Relaxed structures from a DFT study of SiH2CH3 adsorbed on Si-terminated hexagonal MoSi2(10-11)

They can include metastable forms and reference structures, such as a clean host or a free molecule. Learned potentials proposed many of the starting structures, and made any amorphous part.

A slab (CH5Mo18Si43), relaxed in rev-vdW-DF2 with the first 27 atoms held:
67
Lattice="10.3614 0 0 -1.1248 10.3002 0 0 0 25" pbc="T T F"
Si 4.466 0.665 6
Si 9.451 2.389 6.018
Si 7.545 4.098 6
Si 2.169 5.822 6.018
Si 0.262 7.532 6
Si 5.248 9.255 6.018
Si 1.502 1.751 6.596
Si 4.58 5.184 6.596
Si 7.659 8.617 6.596
Si 7.383 1.099 7.139
Mo 5.476 2.832 7.148
Si 0.1 4.532 7.139
Mo 8.555 6.265 7.148
Si 3.179 7.965 7.139
Mo 1.273 9.699 7.148
Mo 9.818 0.487 7.717
Mo 2.536 3.92 7.717
Mo 5.614 7.354 7.717
Si 3.408 1.566 8.296
Mo 8.417 3.292 8.287
Si 6.487 4.999 8.296
Mo 1.134 6.726 8.287
Si -0.796 8.433 8.296
Mo 4.213 10.159 8.287
Si 0.491 2.657 8.839
Si 3.57 6.09 8.839
Si 6.649 9.524 8.839
Si 7.543 7.257 9.343
Si 1.386 0.367 9.376
Si 6.367 2.103 9.419
Si 4.468 3.803 9.376
Si 9.446 5.522 9.427
Si 2.15 8.973 9.418
Si 8.772 1.479 10.085
Si 1.49 4.917 10.096
Si 4.558 8.342 10.069
Mo 2.341 2.553 10.474
Mo 5.448 5.987 10.497
Mo 8.505 9.417 10.473
Si 4.264 0.829 10.572
Si 7.348 4.268 10.593
Si 0.059 7.662 10.651
Mo 2.527 7.081 11.121
Mo 6.7 0.205 11.17
Mo 9.785 3.62 11.177
Mo 5.244 3.033 11.611
Mo 8.298 6.506 11.616
Mo 1.062 9.904 11.611
Si 6.455 8.178 11.815
Si 0.32 1.267 11.852
Si 3.337 4.699 11.862
Si 7.664 2.409 12.223
Si 3.461 9.297 12.226
Si 0.308 5.8 12.343
Si 8.753 0.043 12.82
Si 3.214 1.717 12.811
Si 1.489 3.414 12.834
Si 4.512 6.963 12.768
Si 9.342 8.656 12.838
Si 6.013 5.071 12.894
H 0.768 6.143 13.733
Si 7.858 6.135 14.07
H 9.093 4.04 14.728
H 7.271 7.199 14.952
C 8.717 4.934 15.243
H 9.568 5.444 15.722
H 8.02 4.63 16.039

A slab (CH5Mo18Si43), relaxed in rev-vdW-DF2 with the first 27 atoms held:
67
Lattice="10.3614 0 0 -1.1248 10.3002 0 0 0 25" pbc="T T F"
Si 4.466 0.665 6
Si 9.451 2.389 6.018
Si 7.545 4.098 6
Si 2.169 5.822 6.018
Si 0.262 7.532 6
Si 5.248 9.255 6.018
Si 1.502 1.751 6.596
Si 4.58 5.184 6.596
Si 7.659 8.617 6.596
Si 7.383 1.099 7.139
Mo 5.476 2.832 7.148
Si 0.1 4.532 7.139
Mo 8.555 6.265 7.148
Si 3.179 7.965 7.139
Mo 1.273 9.699 7.148
Mo 9.818 0.487 7.717
Mo 2.536 3.92 7.717
Mo 5.614 7.354 7.717
Si 3.408 1.566 8.296
Mo 8.417 3.292 8.287
Si 6.487 4.999 8.296
Mo 1.134 6.726 8.287
Si -0.796 8.433 8.296
Mo 4.213 10.159 8.287
Si 0.491 2.657 8.839
Si 3.57 6.09 8.839
Si 6.649 9.524 8.839
Si 1.388 0.372 9.367
Si 6.376 2.106 9.416
Si 4.473 3.801 9.368
Si 9.436 5.534 9.435
Si 7.548 7.242 9.384
Si 2.159 8.97 9.419
Si 1.483 4.904 10.043
Si 8.768 1.48 10.083
Si 4.563 8.339 10.077
Mo 2.341 2.558 10.48
Mo 5.448 5.979 10.521
Mo 8.502 9.425 10.475
Si 4.267 0.816 10.558
Si 7.349 4.283 10.646
Si 0.063 7.708 10.604
Mo 2.493 7.059 11.13
Mo 6.697 0.189 11.17
Mo 9.785 3.616 11.161
Mo 5.231 3 11.59
Mo 1.062 9.931 11.6
Mo 8.402 6.526 11.697
Si 0.322 1.284 11.833
Si 3.325 4.695 11.84
Si 6.446 8.13 11.836
Si 7.65 2.386 12.223
Si 0.471 5.788 12.188
Si 3.445 9.286 12.235
Si 8.729 0.032 12.815
Si 3.214 1.711 12.811
Si 4.437 6.948 12.814
Si -0.949 8.751 12.814
Si 1.481 3.444 12.866
Si 5.717 4.978 12.968
H 8.751 6.467 13.522
Si 7.548 5.664 14.238
H 8.267 4.467 14.782
H 6.627 7.759 15.231
C 7.136 6.867 15.623
H 8.055 7.187 16.137
H 6.475 6.384 16.359

A slab (CH5Mo18Si43), relaxed in rev-vdW-DF2 with the first 27 atoms held:
67
Lattice="10.3614 0 0 -1.1248 10.3002 0 0 0 25" pbc="T T F"
Si 4.466 0.665 6
Si 9.451 2.389 6.018
Si 7.545 4.098 6
Si 2.169 5.822 6.018
Si 0.262 7.532 6
Si 5.248 9.255 6.018
Si 1.502 1.751 6.596
Si 4.58 5.184 6.596
Si 7.659 8.617 6.596
Si 7.383 1.099 7.139
Mo 5.476 2.832 7.148
Si 0.1 4.532 7.139
Mo 8.555 6.265 7.148
Si 3.179 7.965 7.139
Mo 1.273 9.699 7.148
Mo 9.818 0.487 7.717
Mo 2.536 3.92 7.717
Mo 5.614 7.354 7.717
Si 3.408 1.566 8.296
Mo 8.417 3.292 8.287
Si 6.487 4.999 8.296
Mo 1.134 6.726 8.287
Si -0.796 8.433 8.296
Mo 4.213 10.159 8.287
Si 0.491 2.657 8.839
Si 3.57 6.09 8.839
Si 6.649 9.524 8.839
Si 1.389 0.373 9.365
Si 6.352 2.084 9.443
Si 4.473 3.796 9.373
Si 9.449 5.543 9.422
Si 7.551 7.243 9.373
Si 2.161 8.976 9.43
Si 8.765 1.486 10.098
Si 1.492 4.919 10.08
Si 4.581 8.336 10.068
Mo 2.35 2.562 10.467
Mo 5.42 5.975 10.473
Mo 8.478 9.43 10.496
Si 4.278 0.825 10.625
Si 7.355 4.28 10.561
Si 0.069 7.708 10.575
Mo 9.786 3.647 11.158
Mo 2.507 7.055 11.182
Mo 6.724 0.163 11.278
Mo 5.256 3.047 11.624
Mo 8.347 6.474 11.608
Mo 1.039 9.926 11.585
Si 0.336 1.316 11.827
Si 3.4 4.707 11.834
Si 6.459 8.093 11.798
Si 7.683 2.508 12.225
Si 0.387 5.856 12.234
Si 3.389 9.226 12.303
Si 3.135 1.739 12.812
Si 1.473 3.487 12.828
Si 6.319 5.157 12.82
Si 4.584 6.844 12.819
Si -0.934 8.556 12.821
Si 8.912 0.058 12.869
Si 5.227 10.275 13.802
H 3.611 9.56 13.886
H 5.694 9.071 14.565
H 5.469 2.154 14.759
C 6.087 1.317 15.102
H 7.078 1.709 15.387
H 5.632 0.862 15.994

A slab (CH5Mo18Si43), relaxed in rev-vdW-DF2 with the first 27 atoms held:
67
Lattice="10.3614 0 0 -1.1248 10.3002 0 0 0 25" pbc="T T F"
Si 4.466 0.665 6
Si 9.451 2.389 6.018
Si 7.545 4.098 6
Si 2.169 5.822 6.018
Si 0.262 7.532 6
Si 5.248 9.255 6.018
Si 1.502 1.751 6.596
Si 4.58 5.184 6.596
Si 7.659 8.617 6.596
Si 7.383 1.099 7.139
Mo 5.476 2.832 7.148
Si 0.1 4.532 7.139
Mo 8.555 6.265 7.148
Si 3.179 7.965 7.139
Mo 1.273 9.699 7.148
Mo 9.818 0.487 7.717
Mo 2.536 3.92 7.717
Mo 5.614 7.354 7.717
Si 3.408 1.566 8.296
Mo 8.417 3.292 8.287
Si 6.487 4.999 8.296
Mo 1.134 6.726 8.287
Si -0.796 8.433 8.296
Mo 4.213 10.159 8.287
Si 0.491 2.657 8.839
Si 3.57 6.09 8.839
Si 6.649 9.524 8.839
Si 1.392 0.377 9.385
Si 6.36 2.102 9.419
Si 4.467 3.805 9.367
Si 9.454 5.541 9.414
Si 7.551 7.235 9.368
Si 2.156 8.966 9.433
Si 4.561 8.34 10.05
Si 8.762 1.47 10.074
Si 1.487 4.91 10.074
Mo 2.345 2.559 10.476
Mo 5.42 5.993 10.48
Mo 8.527 9.414 10.521
Si 4.266 0.838 10.609
Si 7.346 4.252 10.558
Si 0.067 7.72 10.64
Mo 6.697 0.191 11.136
Mo 9.774 3.625 11.163
Mo 2.502 7.047 11.159
Mo 5.269 3.067 11.599
Mo 8.312 6.439 11.592
Mo 1.105 9.966 11.7
Si 0.273 1.271 11.832
Si 3.396 4.716 11.833
Si 6.409 8.13 11.838
Si 7.651 2.42 12.234
Si 0.366 5.812 12.204
Si 3.537 9.216 12.203
Si 8.65 0.08 12.818
Si 3.265 1.917 12.817
Si 1.434 3.461 12.819
Si 6.296 5.149 12.812
Si 4.56 6.875 12.861
Si 8.818 8.409 12.979
H 1.335 10.245 13.51
Si 0.291 9.172 14.215
H 1.596 7.055 14.603
C 1.294 7.925 15.201
H -0.213 10.207 15.175
H 2.207 8.415 15.577
H 0.71 7.58 16.067

A slab (CH5Mo18Si43), relaxed in rev-vdW-DF2 with the first 27 atoms held:
67
Lattice="10.3614 0 0 -1.1248 10.3002 0 0 0 25" pbc="T T F"
Si 4.466 0.665 6
Si 9.451 2.389 6.018
Si 7.545 4.098 6
Si 2.169 5.822 6.018
Si 0.262 7.532 6
Si 5.248 9.255 6.018
Si 1.502 1.751 6.596
Si 4.58 5.184 6.596
Si 7.659 8.617 6.596
Si 7.383 1.099 7.139
Mo 5.476 2.832 7.148
Si 0.1 4.532 7.139
Mo 8.555 6.265 7.148
Si 3.179 7.965 7.139
Mo 1.273 9.699 7.148
Mo 9.818 0.487 7.717
Mo 2.536 3.92 7.717
Mo 5.614 7.354 7.717
Si 3.408 1.566 8.296
Mo 8.417 3.292 8.287
Si 6.487 4.999 8.296
Mo 1.134 6.726 8.287
Si -0.796 8.433 8.296
Mo 4.213 10.159 8.287
Si 0.491 2.657 8.839
Si 3.57 6.09 8.839
Si 6.649 9.524 8.839
Si 1.387 0.371 9.378
Si 6.365 2.112 9.423
Si 4.467 3.806 9.375
Si 9.44 5.523 9.425
Si 7.547 7.24 9.382
Si 2.168 8.975 9.428
Si 8.767 1.482 10.067
Si 1.49 4.91 10.083
Si 4.564 8.339 10.076
Mo 2.346 2.558 10.478
Mo 5.42 5.987 10.479
Si 0.094 7.68 10.532
Mo 8.489 9.418 10.534
Si 4.269 0.839 10.581
Si 7.357 4.261 10.591
Mo 6.68 0.199 11.143
Mo 9.786 3.624 11.181
Mo 2.509 7.056 11.186
Mo 5.265 3.051 11.609
Mo 8.346 6.469 11.616
Mo 1.07 9.915 11.615
Si 0.319 1.275 11.836
Si 3.398 4.707 11.829
Si 6.449 8.126 11.828
Si 7.657 2.381 12.241
Si 0.397 5.82 12.232
Si 3.475 9.277 12.224
Si -0.786 8.457 12.729
Si 8.702 0.087 12.76
Si 3.24 1.74 12.823
Si 1.492 3.438 12.834
Si 6.306 5.156 12.817
Si 4.589 6.881 12.842
Si 7.524 9.807 15.066
H 5.048 10.049 15.157
H 7.59 8.336 15.314
H 6.966 1.297 15.533
C 7.018 0.21 15.69
H 9.816 0.168 15.725
H 6.907 0.004 16.765
